Relaxed structures: P63/m Si3N4(11-20) on I-42d CuInSe2(101)

2 cells of Si3N4(11-20) on 2 of CuInSe2(101), with [0001] along [010]; the film is strained by −0.3% and −1.4% in the plane and +0.8% along its normal. The learned potential PET-MAD placed the film on the substrate, for up to three pairs of terminations. DFT then relaxed up to 6 Å on each side of the interface, with the rest of the substrate held and the rest of the film rigid, and the same atoms of each slab alone.

The interface (20 Cu, 20 In, 80 N, 40 Se and 60 Si atoms), relaxed in r2SCAN+rVV10:
220
Lattice="5.7861 0 0 0 12.9748 0 0 0 60.48" pbc="T T F"
Se 1.385 5.8 7.66
Se 4.278 12.288 7.66
Se 4.601 3.359 8.828
Se 1.708 9.846 8.828
In 3.33 1.174 9.035
In 0.437 7.661 9.035
In 2.916 5.156 9.602
In 0.023 11.643 9.602
Se 1.32 0.78 10.563
Se 4.214 7.267 10.563
Cu 5.642 2.715 10.885
Cu 2.749 9.202 10.885
Se 1.292 4.567 11.597
Se 4.185 11.055 11.597
Cu 2.911 0.029 12.226
Cu 0.018 6.517 12.226
Se 4.328 1.921 12.754
Se 1.435 8.408 12.754
In 2.893 3.944 13.548
In 0 10.431 13.548
Se 4.514 5.888 14.196
Se 1.621 12.376 14.196
In 0 1.345 14.843
In 2.893 7.833 14.843
Se 1.446 3.368 15.647
Se 4.34 9.855 15.647
Cu 0 5.234 16.138
Cu 2.893 11.721 16.138
Se 4.165 0.691 16.785
Se 1.272 7.178 16.785
Cu 2.893 2.635 17.433
Cu 0 9.123 17.433
Se 4.34 4.502 17.924
Se 1.446 10.989 17.924
In 0 0.037 18.727
In 2.893 6.524 18.727
Se 1.621 1.981 19.375
Se 4.514 8.469 19.375
In 0 3.926 20.022
In 2.893 10.413 20.022
Se 1.446 5.948 20.826
Se 4.34 12.435 20.826
Cu 2.893 1.327 21.317
Cu 0 7.814 21.317
Se 4.165 3.271 21.964
Se 1.272 9.759 21.964
Cu 2.893 5.216 22.611
Cu 0 11.703 22.611
Se 1.446 0.595 23.102
Se 4.34 7.082 23.102
In 0 2.617 23.906
In 2.893 9.104 23.906
Se 1.621 4.561 24.554
Se 4.514 11.049 24.554
In 2.893 0.018 25.201
In 0 6.506 25.201
Se 4.34 2.041 26.005
Se 1.446 8.528 26.005
Cu 2.893 3.907 26.496
Cu 0 10.395 26.496
Se 4.165 5.851 27.143
Se 1.272 12.339 27.143
Cu 0.25 1.463 27.723
Cu 2.751 7.671 27.888
Se 4.39 9.419 28.165
Se 1.542 3.277 28.508
In 3.022 11.462 28.8
In 5.65 5.136 29.234
Se 4.286 0.852 29.326
Se 1.532 7.127 29.962
In 0.062 9.211 30.385
Se 1.174 11.494 30.613
Cu 0.34 0.785 30.779
In 2.834 2.408 30.928
Se 3.956 4.845 31.213
Cu 3.701 12.262 31.191
Se 3.704 9.786 31.782
Cu 2.114 7.235 32.222
N 3.597 0.917 32.581
N 0.749 0.982 32.648
Cu 4.83 6.106 32.901
Si 2.172 0.55 33.449
Si 5.075 0.604 33.417
Se 0.814 3.982 33.689
Si 3.679 10.833 33.808
N 2.224 11.798 33.814
N 5.091 11.846 33.804
N 2.188 7.547 34.09
N 5.076 7.515 34.117
Si 0.756 11.256 34.452
Si 0.741 7.981 34.835
Si 3.631 7.992 34.855
N 2.204 1.23 35.075
N 5.067 1.25 35.058
N 3.651 9.754 35.137
N 0.73 9.745 35.175
Si 2.109 2.931 35.357
Si 5.215 2.938 35.352
N 3.663 3.478 35.999
N 0.75 12.097 36.232
Si 2.225 0.152 36.414
Si 5.06 0.161 36.398
N 0.762 3.166 36.436
N 0.75 7.441 36.542
N 3.634 7.415 36.541
N 3.645 12.159 36.457
Si 3.642 10.434 36.705
Si 0.744 10.328 36.776
Si 2.191 6.973 37.359
Si 5.088 6.976 37.352
Si 3.649 4.331 37.552
N 2.194 5.253 37.602
N 5.1 5.256 37.599
N 2.204 10.058 37.619
N 5.075 10.058 37.623
Si 0.754 4.317 37.687
N 2.188 1.003 37.926
N 5.099 1.006 37.918
Si 3.645 1.523 38.738
Si 0.75 1.551 38.736
N 3.643 3.244 38.93
N 0.749 3.245 39.026
N 2.192 7.622 38.975
N 5.087 7.622 38.972
Si 2.194 9.319 39.184
Si 5.087 9.319 39.184
N 0.747 9.812 39.997
N 3.64 9.812 39.997
Si 2.196 6.577 40.346
Si 5.089 6.577 40.346
N 0.75 0.88 40.353
N 3.643 0.88 40.353
N 0.75 5.641 40.364
N 3.643 5.641 40.364
Si 0.747 3.93 40.568
Si 3.64 3.93 40.568
Si 2.197 0.458 41.204
Si 5.09 0.458 41.204
N 2.194 3.501 41.416
N 5.087 3.501 41.416
Si 0.748 10.785 41.428
Si 3.641 10.785 41.428
N 2.195 11.722 41.412
N 5.088 11.722 41.412
N 2.194 7.557 41.771
N 5.087 7.557 41.771
Si 0.747 8.045 42.587
Si 3.64 8.045 42.587
N 2.195 1.127 42.796
N 5.088 1.127 42.796
N 0.747 9.749 42.804
N 3.64 9.749 42.804
Si 2.194 2.832 43.012
Si 5.087 2.832 43.012
N 0.747 3.324 43.825
N 3.64 3.324 43.825
Si 2.196 0.09 44.173
Si 5.089 0.09 44.173
N 0.75 7.367 44.181
N 3.643 7.367 44.181
N 0.75 12.128 44.192
N 3.643 12.128 44.192
Si 0.747 10.417 44.395
Si 3.64 10.417 44.395
Si 2.197 6.946 45.032
Si 5.09 6.946 45.032
N 2.195 5.235 45.24
N 5.088 5.235 45.24
N 2.194 9.989 45.244
N 5.087 9.989 45.244
Si 0.748 4.298 45.255
Si 3.641 4.298 45.255
N 2.194 1.07 45.599
N 5.087 1.07 45.599
Si 0.747 1.558 46.415
Si 3.64 1.558 46.415
N 0.747 3.262 46.632
N 3.64 3.262 46.632
N 2.195 7.614 46.624
N 5.088 7.614 46.624
Si 2.193 9.299 46.833
Si 5.086 9.299 46.833
N 0.747 9.724 47.794
N 3.64 9.724 47.794
Si 2.196 6.482 47.943
Si 5.089 6.482 47.943
N 0.747 0.932 48.01
N 3.64 0.932 48.01
N 0.75 5.598 48.018
N 3.643 5.598 48.018
Si 0.747 3.854 48.262
Si 3.64 3.854 48.262
Si 2.194 0.674 48.892
Si 5.087 0.674 48.892
N 2.194 3.43 49.055
N 5.087 3.43 49.055
N 2.194 11.874 49.136
N 5.088 11.874 49.136
Si 0.748 10.95 49.161
Si 3.641 10.95 49.161
N 2.196 7.59 49.318
N 5.089 7.59 49.318
Si 0.75 8.449 49.566
Si 3.643 8.449 49.566
N 0.745 9.838 50.426
N 3.638 9.838 50.426
N 2.189 1.185 50.503
N 5.082 1.185 50.503
Si 2.192 3.014 50.847
Si 5.085 3.014 50.847
N 0.746 3.398 51.49
N 3.639 3.398 51.49
Si 2.191 12.811 51.461
Si 5.084 12.811 51.461
N 0.745 12.103 51.94
N 3.638 12.103 51.94
Si 0.743 10.202 52.276
Si 3.636 10.202 52.276
N 2.19 9.79 52.851
N 5.083 9.79 52.851

The strained slab of P63/m Si3N4(11-20) alone (80 N and 60 Si atoms), relaxed in r2SCAN+rVV10:
140
Lattice="5.7861 0 0 0 12.9748 0 0 0 33.6" pbc="T T F"
N 0.743 1.056 6.736
N 3.636 1.056 6.736
Si 2.19 0.634 7.304
Si 5.083 0.634 7.304
N 2.192 11.725 7.633
N 5.085 11.725 7.633
N 2.192 7.435 8.132
N 5.085 7.435 8.132
Si 0.746 10.997 8.09
Si 3.639 10.997 8.09
Si 0.745 7.831 8.752
Si 3.638 7.831 8.752
N 0.745 9.69 9.094
N 3.638 9.69 9.094
N 2.19 1.032 9.169
N 5.083 1.032 9.169
Si 2.191 2.44 9.992
Si 5.084 2.44 9.992
N 0.744 3.292 10.278
N 3.637 3.292 10.278
Si 2.19 12.901 10.444
Si 5.083 12.9 10.444
N 0.744 11.983 10.505
N 3.636 11.983 10.505
N 0.745 7.466 10.579
N 3.638 7.466 10.579
Si 0.745 10.2 10.7
Si 3.638 10.199 10.7
Si 2.191 7.034 11.351
Si 5.084 7.034 11.351
N 2.191 5.283 11.603
N 5.084 5.283 11.603
N 2.192 9.941 11.596
N 5.085 9.941 11.596
Si 0.745 4.401 11.653
Si 3.638 4.401 11.653
N 2.192 1.155 11.814
N 5.085 1.155 11.813
Si 0.746 1.575 12.76
Si 3.639 1.575 12.76
N 0.745 3.263 12.977
N 3.637 3.263 12.977
N 2.192 7.613 13.001
N 5.085 7.613 13.001
Si 2.191 9.31 13.185
Si 5.084 9.31 13.185
N 0.744 9.802 13.999
N 3.637 9.802 13.999
Si 2.193 6.568 14.347
Si 5.086 6.568 14.347
N 0.747 0.871 14.354
N 3.64 0.871 14.354
N 0.747 5.631 14.366
N 3.64 5.631 14.366
Si 0.744 3.921 14.569
Si 3.637 3.921 14.569
Si 2.194 0.449 15.206
Si 5.087 0.449 15.206
N 2.191 3.492 15.417
N 5.084 3.492 15.417
Si 0.745 10.776 15.429
Si 3.638 10.776 15.429
N 2.192 11.713 15.413
N 5.085 11.713 15.413
N 2.191 7.548 15.773
N 5.084 7.548 15.773
Si 0.744 8.036 16.588
Si 3.637 8.036 16.588
N 2.192 1.118 16.797
N 5.085 1.118 16.797
N 0.744 9.74 16.806
N 3.637 9.74 16.806
Si 2.191 2.823 17.013
Si 5.084 2.823 17.013
N 0.744 3.315 17.827
N 3.637 3.315 17.827
Si 2.193 0.081 18.175
Si 5.086 0.081 18.175
N 0.747 7.358 18.182
N 3.64 7.358 18.182
N 0.747 12.119 18.194
N 3.64 12.119 18.194
Si 0.744 10.408 18.397
Si 3.637 10.408 18.397
Si 2.194 6.936 19.033
Si 5.087 6.936 19.033
N 2.192 5.226 19.241
N 5.085 5.226 19.241
N 2.191 9.979 19.245
N 5.084 9.979 19.245
Si 0.745 4.288 19.257
Si 3.638 4.288 19.257
N 2.191 1.061 19.601
N 5.084 1.061 19.601
Si 0.744 1.548 20.416
Si 3.637 1.548 20.416
N 0.744 3.252 20.634
N 3.637 3.252 20.634
N 2.192 7.605 20.625
N 5.085 7.605 20.625
Si 2.19 9.29 20.834
Si 5.083 9.29 20.834
N 0.744 9.715 21.795
N 3.637 9.715 21.795
Si 2.193 6.473 21.945
Si 5.086 6.473 21.945
N 0.744 0.923 22.011
N 3.637 0.923 22.011
N 0.747 5.589 22.019
N 3.64 5.589 22.019
Si 0.744 3.845 22.263
Si 3.637 3.845 22.263
Si 2.191 0.665 22.893
Si 5.084 0.665 22.893
N 2.191 3.421 23.057
N 5.084 3.421 23.057
N 2.191 11.865 23.137
N 5.085 11.865 23.137
Si 0.745 10.941 23.162
Si 3.638 10.941 23.162
N 2.193 7.581 23.319
N 5.086 7.581 23.319
Si 0.747 8.44 23.567
Si 3.64 8.44 23.567
N 0.742 9.829 24.427
N 3.635 9.829 24.427
N 2.186 1.176 24.504
N 5.079 1.176 24.504
Si 2.189 3.005 24.848
Si 5.082 3.005 24.848
N 0.743 3.388 25.492
N 3.636 3.388 25.492
Si 2.188 12.802 25.462
Si 5.081 12.802 25.462
N 0.742 12.093 25.941
N 3.635 12.093 25.941
Si 0.74 10.193 26.277
Si 3.633 10.193 26.277
N 2.187 9.78 26.852
N 5.08 9.78 26.852

The interface (20 Cu, 20 In, 80 N, 40 Se and 60 Si atoms), relaxed in r2SCAN+rVV10:
220
Lattice="5.7861 0 0 0 12.9748 0 0 0 60.48" pbc="T T F"
Se 1.609 2.059 7.527
Se 4.502 8.546 7.527
Cu 0.001 0.68 8.3
Cu 2.894 7.167 8.3
Cu 0.295 3.376 8.895
Cu 3.188 9.863 8.895
Se 1.304 5.729 9.074
Se 4.197 12.217 9.074
In 2.775 1.387 9.718
In 5.669 7.874 9.718
Se 4.431 3.284 10.533
Se 1.538 9.772 10.533
In 2.871 5.309 11.122
In 5.764 11.796 11.122
Se 1.455 0.802 11.924
Se 4.348 7.289 11.924
Cu 0 2.654 12.417
Cu 2.893 9.141 12.417
Se 1.272 4.598 13.064
Se 4.165 11.085 13.064
Cu 2.893 0.055 13.711
Cu 0 6.542 13.711
Se 4.34 1.922 14.202
Se 1.446 8.409 14.202
In 2.893 3.944 15.006
In 0 10.431 15.006
Se 4.514 5.888 15.653
Se 1.621 12.376 15.653
In 0 1.345 16.301
In 2.893 7.833 16.301
Se 1.446 3.368 17.104
Se 4.34 9.855 17.104
Cu 0 5.234 17.595
Cu 2.893 11.721 17.595
Se 4.165 0.691 18.243
Se 1.272 7.178 18.243
Cu 2.893 2.635 18.89
Cu 0 9.123 18.89
Se 4.34 4.502 19.381
Se 1.446 10.989 19.381
In 0 0.037 20.185
In 2.893 6.524 20.185
Se 1.621 1.981 20.832
Se 4.514 8.469 20.832
In 0 3.926 21.48
In 2.893 10.413 21.48
Se 1.446 5.948 22.283
Se 4.34 12.435 22.283
Cu 2.893 1.327 22.774
Cu 0 7.814 22.774
Se 4.165 3.271 23.422
Se 1.272 9.759 23.422
Cu 2.893 5.216 24.069
Cu 0 11.703 24.069
Se 1.446 0.595 24.56
Se 4.34 7.082 24.56
In 0 2.617 25.364
In 2.893 9.104 25.364
Se 1.621 4.561 26.011
Se 4.514 11.049 26.011
In 2.893 0.018 26.658
In 0 6.506 26.658
Se 4.429 1.981 27.504
Se 1.318 8.617 27.461
Cu 3.051 3.92 27.859
Cu 5.303 10.268 28.238
Se 3.956 6.087 28.418
Se 1.256 12.095 28.525
Cu 0.157 1.071 29.202
Cu 2.929 8.25 29.189
Se 1.668 2.955 29.566
In 5.632 4.73 29.732
Se 4.232 9.817 30.334
In 2.675 11.901 30.716
Se 1.619 6.704 30.774
Se 4.453 0.848 31.003
In 2.188 4.28 31.823
Se 4.757 4.463 32.172
N 1.889 12.788 32.673
N 4.733 12.799 32.713
In 1.732 7.428 33.22
Si 0.446 0.208 33.479
Si 3.276 0.232 33.565
Se 1.806 10.009 33.558
N 0.403 1.928 33.819
N 3.301 1.937 33.895
Si 1.844 2.891 33.914
Si 4.748 2.871 33.909
N 0.424 6.221 34.398
N 3.164 6.213 34.357
Si 4.687 5.743 34.999
N 0.373 12.468 35.125
N 4.715 3.967 35.233
Si 1.802 5.58 35.178
N 3.292 12.462 35.168
N 1.81 3.866 35.32
Si 0.448 10.8 35.462
Si 3.187 10.794 35.477
N 4.711 10.183 36.092
N 1.814 10.387 36.443
Si 0.364 0.543 36.539
Si 3.28 0.55 36.563
N 1.82 1.459 36.595
N 4.717 1.505 36.56
N 4.694 6.234 36.699
Si 4.71 3.241 36.809
N 1.809 6.177 36.791
Si 1.815 3.172 36.877
Si 0.35 6.653 37.525
Si 3.262 6.656 37.531
N 0.363 3.592 37.72
N 3.269 3.589 37.719
N 0.37 8.381 37.702
N 3.254 8.384 37.703
Si 4.707 9.299 37.671
Si 1.811 9.312 37.787
N 0.362 12.549 38.004
N 3.272 12.556 38.019
Si 1.815 12.078 38.85
Si 4.712 12.074 38.857
N 0.351 5.996 39.116
N 3.27 5.995 39.119
N 1.813 10.376 39.125
N 4.707 10.359 39.053
Si 0.367 4.295 39.301
Si 3.26 4.295 39.301
N 1.813 3.803 40.114
N 4.706 3.803 40.114
Si 0.369 7.037 40.462
Si 3.263 7.037 40.462
N 1.816 7.974 40.481
N 4.709 7.974 40.481
N 1.817 12.735 40.47
N 4.71 12.735 40.47
Si 1.813 9.685 40.684
Si 4.706 9.685 40.684
Si 0.37 0.182 41.321
Si 3.264 0.182 41.321
N 0.368 1.892 41.529
N 3.261 1.892 41.529
Si 1.815 2.829 41.544
Si 4.708 2.829 41.544
N 0.367 10.113 41.532
N 3.26 10.113 41.532
N 0.367 6.057 41.888
N 3.26 6.057 41.888
Si 1.814 5.57 42.704
Si 4.707 5.57 42.704
N 1.814 3.865 42.921
N 4.707 3.865 42.921
N 0.368 12.487 42.913
N 3.261 12.487 42.913
Si 0.367 10.783 43.129
Si 3.26 10.783 43.129
N 1.813 10.29 43.942
N 4.706 10.29 43.942
Si 0.369 0.55 44.29
Si 3.263 0.55 44.29
N 1.816 1.487 44.309
N 4.709 1.487 44.309
N 1.817 6.247 44.297
N 4.71 6.247 44.297
Si 1.813 3.197 44.512
Si 4.706 3.197 44.512
Si 0.37 6.669 45.149
Si 3.264 6.669 45.149
N 0.367 3.626 45.36
N 3.26 3.626 45.36
N 0.368 8.38 45.357
N 3.261 8.38 45.357
Si 1.815 9.317 45.372
Si 4.708 9.317 45.372
N 0.367 12.544 45.716
N 3.26 12.544 45.716
Si 1.814 12.057 46.531
Si 4.707 12.057 46.531
N 0.368 6 46.741
N 3.261 6 46.741
N 1.814 10.353 46.749
N 4.707 10.353 46.749
Si 0.367 4.316 46.95
Si 3.26 4.316 46.95
N 1.813 3.89 47.91
N 4.706 3.89 47.91
Si 0.369 7.133 48.06
Si 3.262 7.133 48.06
N 1.816 8.017 48.135
N 4.709 8.017 48.135
N 1.814 12.682 48.127
N 4.707 12.682 48.127
Si 1.813 9.761 48.379
Si 4.706 9.761 48.379
Si 0.368 12.94 49.009
Si 3.261 12.94 49.009
N 0.367 10.184 49.172
N 3.26 10.184 49.172
N 0.368 1.74 49.253
N 3.261 1.74 49.253
Si 1.814 2.664 49.277
Si 4.707 2.664 49.277
N 0.37 6.025 49.434
N 3.263 6.025 49.434
Si 1.816 5.165 49.683
Si 4.71 5.165 49.683
N 1.811 3.776 50.543
N 4.704 3.776 50.543
N 0.363 12.43 50.619
N 3.256 12.43 50.619
Si 0.366 10.6 50.963
Si 3.259 10.6 50.963
Si 0.365 0.803 51.578
Si 3.258 0.803 51.578
N 1.812 10.217 51.607
N 4.705 10.217 51.607
N 1.811 1.512 52.057
N 4.704 1.512 52.057
Si 1.81 3.412 52.393
Si 4.703 3.412 52.393
N 0.363 3.825 52.968
N 3.256 3.825 52.968

The interface (20 Cu, 20 In, 80 N, 40 Se and 60 Si atoms), relaxed in r2SCAN+rVV10:
220
Lattice="5.7861 0 0 0 12.9748 0 0 0 60.48" pbc="T T F"
Se 1.385 5.8 6.937
Se 4.278 12.288 6.937
Se 4.601 3.359 8.105
Se 1.708 9.846 8.105
In 3.33 1.174 8.313
In 0.437 7.661 8.313
In 2.916 5.156 8.88
In 0.023 11.643 8.88
Se 1.32 0.78 9.841
Se 4.214 7.267 9.841
Cu 5.642 2.715 10.162
Cu 2.749 9.202 10.162
Se 1.292 4.567 10.875
Se 4.185 11.055 10.875
Cu 2.911 0.029 11.504
Cu 0.018 6.517 11.504
Se 4.328 1.921 12.031
Se 1.435 8.408 12.031
In 2.893 3.944 12.826
In 0 10.431 12.826
Se 4.514 5.888 13.474
Se 1.621 12.376 13.474
In 0 1.345 14.121
In 2.893 7.833 14.121
Se 1.446 3.368 14.925
Se 4.34 9.855 14.925
Cu 0 5.234 15.416
Cu 2.893 11.721 15.416
Se 4.165 0.691 16.063
Se 1.272 7.178 16.063
Cu 2.893 2.635 16.71
Cu 0 9.123 16.71
Se 4.34 4.502 17.201
Se 1.446 10.989 17.201
In 0 0.037 18.005
In 2.893 6.524 18.005
Se 1.621 1.981 18.652
Se 4.514 8.469 18.652
In 0 3.926 19.3
In 2.893 10.413 19.3
Se 1.446 5.948 20.104
Se 4.34 12.435 20.104
Cu 2.893 1.327 20.594
Cu 0 7.814 20.594
Se 4.165 3.271 21.242
Se 1.272 9.759 21.242
Cu 2.893 5.216 21.889
Cu 0 11.703 21.889
Se 1.446 0.595 22.38
Se 4.34 7.082 22.38
In 0 2.617 23.184
In 2.893 9.104 23.184
Se 1.621 4.561 23.831
Se 4.514 11.049 23.831
In 2.893 0.018 24.479
In 0 6.506 24.479
Se 4.34 2.041 25.282
Se 1.446 8.528 25.282
Cu 2.893 3.907 25.773
Cu 0 10.395 25.773
Se 4.165 5.851 26.421
Se 1.272 12.339 26.421
Cu 0.018 1.321 27.044
Cu 2.956 7.833 27.026
Se 1.485 3.146 27.572
Se 4.364 9.681 27.588
In 5.751 5.104 28.327
In 2.931 11.707 28.384
Se 1.615 7.064 28.897
Se 4.475 0.766 28.981
In 0.18 9.124 29.621
In 2.745 2.558 29.817
Se 4.262 4.641 30.406
Se 1.319 11.39 30.412
Cu 0.29 0.693 30.675
Cu 2.237 7.131 31.14
Se 4.154 8.793 31.437
Cu 0.079 3.404 31.499
Cu 1.878 9.573 31.79
Se 1.654 1.889 32.086
N 1.66 6.095 32.956
N 4.62 6.059 33.135
Si 0.247 5.095 33.215
Si 1.613 7.947 33.336
Si 4.626 7.763 33.436
Si 3.107 5.778 33.891
N 3.101 7.701 34.34
N 0.221 8.132 34.295
N 0.244 4.189 34.627
N 3.111 4.305 34.678
Si 1.684 3.602 35.478
Si 4.564 3.618 35.47
N 3.119 10.409 35.533
N 1.726 1.943 35.596
N 4.525 1.957 35.592
N 0.233 10.523 35.599
Si 3.115 8.787 35.942
Si 0.222 8.883 35.911
N 1.654 8.248 36.66
N 4.577 8.249 36.66
Si 3.126 11.516 36.872
Si 0.232 11.569 36.941
N 1.692 12.481 36.946
N 4.559 12.485 36.94
N 1.669 4.364 37.021
N 4.576 4.374 37.016
Si 1.689 1.217 37.158
Si 4.562 1.224 37.15
Si 0.229 4.724 37.895
Si 3.123 4.727 37.886
N 0.232 1.648 38.042
N 3.126 1.655 38.057
N 0.228 6.416 38.147
N 3.12 6.425 38.12
Si 1.668 7.344 38.136
Si 4.573 7.343 38.136
N 0.232 10.613 38.425
N 3.127 10.586 38.389
Si 1.682 10.125 39.223
Si 4.57 10.125 39.224
N 0.231 4.026 39.457
N 3.126 4.03 39.451
N 1.677 8.411 39.467
N 4.571 8.411 39.467
Si 0.231 2.324 39.661
Si 3.124 2.324 39.661
N 1.677 1.832 40.474
N 4.57 1.832 40.474
Si 0.234 5.066 40.822
Si 3.127 5.066 40.822
N 1.681 6.003 40.841
N 4.573 6.003 40.841
N 1.681 10.764 40.83
N 4.574 10.764 40.83
Si 1.677 7.714 41.044
Si 4.57 7.714 41.044
Si 0.235 11.186 41.681
Si 3.128 11.186 41.681
Si 1.679 0.859 41.904
Si 4.572 0.859 41.904
N 0.231 8.143 41.892
N 3.124 8.143 41.892
N 0.232 12.896 41.889
N 3.125 12.896 41.889
N 0.232 4.086 42.248
N 3.125 4.086 42.248
Si 1.678 3.599 43.064
Si 4.571 3.599 43.064
N 1.678 1.895 43.281
N 4.571 1.895 43.281
N 0.233 10.517 43.273
N 3.126 10.517 43.273
Si 0.231 8.812 43.489
Si 3.124 8.812 43.489
N 1.677 8.319 44.302
N 4.57 8.319 44.302
N 1.681 4.276 44.657
N 4.574 4.276 44.657
Si 0.234 11.554 44.65
Si 3.127 11.554 44.65
N 1.681 12.491 44.669
N 4.573 12.491 44.669
Si 1.677 1.226 44.872
Si 4.57 1.226 44.872
Si 0.235 4.698 45.509
Si 3.128 4.698 45.509
N 0.231 1.655 45.72
N 3.124 1.655 45.72
N 0.232 6.409 45.716
N 3.125 6.409 45.716
Si 1.679 7.346 45.732
Si 4.572 7.346 45.732
N 0.232 10.574 46.076
N 3.125 10.574 46.076
Si 1.678 10.086 46.891
Si 4.571 10.086 46.891
N 0.233 4.029 47.101
N 3.126 4.029 47.101
N 1.678 8.382 47.109
N 4.571 8.382 47.109
Si 0.233 2.313 47.32
Si 3.126 2.313 47.32
N 1.679 1.847 48.115
N 4.572 1.847 48.115
Si 0.233 5.087 48.449
Si 3.126 5.087 48.449
N 1.679 6.008 48.459
N 4.572 6.008 48.459
N 1.678 10.768 48.466
N 4.571 10.768 48.466
Si 1.677 7.715 48.705
Si 4.569 7.715 48.705
Si 0.231 11.205 49.346
Si 3.124 11.205 49.346
N 0.232 12.913 49.489
N 3.125 12.913 49.489
Si 1.679 0.859 49.589
Si 4.572 0.859 49.589
N 0.23 8.072 49.57
N 3.123 8.072 49.57
N 0.229 4.159 49.922
N 3.123 4.159 49.922
Si 1.676 3.491 50.618
Si 4.569 3.491 50.618
N 1.68 1.884 50.941
N 4.573 1.884 50.941
N 0.225 10.543 50.902
N 3.118 10.543 50.902
Si 0.229 8.897 51.12
Si 3.122 8.897 51.12
N 1.675 8.327 51.955
N 4.568 8.327 51.955
N 1.677 4.422 52.236
N 4.57 4.422 52.236
Si 0.231 5.126 52.669
Si 3.124 5.126 52.669
N 0.229 6.529 53.549
N 3.123 6.529 53.549
Si 1.675 7.63 53.514
Si 4.568 7.63 53.514
